Relaxed point defects in Na4Li3AgTe8Ba8F8 (P-42m)

Each is one defect in a periodic cell, named by the atoms that it adds and removes. Nearby atoms may have rearranged, and its site needn't be the most stable one. Unless it was free, the lattice is the bulk crystal's, which may come from another functional.

K in place of one Ba atom (Ag4Ba31F32KLi12Na16Te32, charge -1), relaxed in r2SCAN+rVV10:
128
Lattice="12.9429 0 0 0 12.9429 0 0 0 19.6465" pbc="T T T"
Na 6.471 0.003 0.014
Li 9.705 0.013 0
Li 9.697 3.228 0.007
Na 0.005 6.469 0.009
Na 6.469 6.468 0.019
Li 9.708 6.468 0.002
Li 0.014 9.7 0.002
Li 3.231 9.693 0.008
Li 6.469 9.704 0.001
Li 9.709 9.707 0.009
Te 1.674 1.669 1.722
Te 4.794 4.793 1.735
Te 11.264 4.794 1.733
Te 8.148 8.146 1.738
Te 4.796 11.259 1.734
Te 11.276 11.273 1.718
Te 8.143 1.68 1.754
Te 1.685 8.139 1.755
Ba 4.852 1.613 3.431
Ba 11.327 1.619 3.432
Ba 8.09 4.849 3.449
Ba 1.614 4.851 3.433
Ba 4.85 8.087 3.448
Ba 11.323 8.089 3.447
Ba 1.619 11.326 3.433
Ba 8.092 11.322 3.448
F 0.002 0.001 4.806
F 3.234 0 4.817
F 0.001 3.233 4.816
F 3.234 3.233 4.83
F 6.466 3.233 4.825
F 3.234 6.466 4.825
F 6.47 6.469 4.812
F 9.706 6.47 4.827
F 12.94 6.467 4.808
F -0.001 9.711 4.821
F 6.471 9.705 4.827
F 6.468 12.939 4.808
F 9.712 12.941 4.822
F 9.71 3.235 4.861
F 3.235 9.708 4.86
F 9.708 9.708 4.862
Ba 1.615 1.615 6.2
Ba 8.082 1.609 6.197
Ba 4.853 4.852 6.202
Ba 11.334 4.858 6.202
Ba 1.608 8.08 6.198
Ba 8.083 8.081 6.205
Ba 4.857 11.333 6.203
Ba 11.335 11.333 6.206
Te 4.887 1.583 7.897
Te 11.354 1.582 7.892
Te 1.588 4.884 7.896
Te 8.057 4.881 7.888
Te 4.884 8.059 7.889
Te 11.359 8.065 7.887
Te 1.585 11.352 7.891
Te 8.063 11.359 7.89
Na 9.706 0.002 9.833
Na 3.239 3.238 9.842
Na 6.475 3.232 9.827
Na 9.705 3.232 9.841
Na 12.939 3.237 9.824
Na 3.234 6.474 9.826
Ag 6.468 6.467 9.809
Na 9.705 6.474 9.81
Ag 12.941 6.473 9.815
Na 0.002 9.704 9.834
Na 3.233 9.705 9.841
Na 6.474 9.705 9.811
Na 9.707 9.707 9.836
Ag 0 12.941 9.809
Na 3.239 12.937 9.825
Ag 6.475 12.941 9.816
Te 1.574 1.574 11.722
Te 4.905 4.905 11.729
Te 11.353 4.9 11.728
Te 8.048 8.05 11.743
Te 4.907 11.356 11.73
Te 11.356 11.359 11.734
Te 8.046 1.573 11.753
Te 1.58 8.046 11.752
Ba 8.086 4.86 13.449
Ba 4.863 8.081 13.45
Ba 4.844 1.604 13.475
Ba 11.351 1.605 13.485
Ba 1.608 4.843 13.48
Ba 11.331 8.083 13.455
Ba 1.605 11.348 13.489
Ba 8.083 11.33 13.455
F 3.321 3.316 14.691
F 12.868 3.306 14.743
F 6.486 3.24 14.827
F 9.691 3.237 14.787
F 3.243 6.485 14.826
F 6.472 6.468 14.843
F 9.71 6.468 14.833
F 12.934 6.483 14.846
F 3.239 9.688 14.787
F 6.469 9.706 14.833
F 9.709 9.708 14.793
F 12.936 9.689 14.841
F 3.304 12.871 14.751
F 6.484 12.933 14.847
F 9.693 12.933 14.842
F 12.878 12.876 14.79
K 1.631 1.624 16.118
Ba 8.083 1.618 16.211
Ba 4.831 4.833 16.198
Ba 11.344 4.83 16.204
Ba 1.62 8.079 16.21
Ba 8.091 8.088 16.197
Ba 4.831 11.339 16.205
Ba 11.342 11.335 16.215
Te 4.803 1.674 17.925
Te 11.225 1.674 17.944
Te 1.677 4.798 17.925
Te 8.144 4.803 17.946
Te 4.804 8.141 17.945
Te 11.256 8.145 17.945
Te 1.676 11.224 17.95
Te 8.146 11.258 17.948
Na 0.016 0.011 19.594
Li 3.23 0.003 19.6
Li 0.007 3.224 19.598
Li 3.226 3.223 19.612
Li 6.461 3.218 19.636
Li 3.22 6.457 19.635
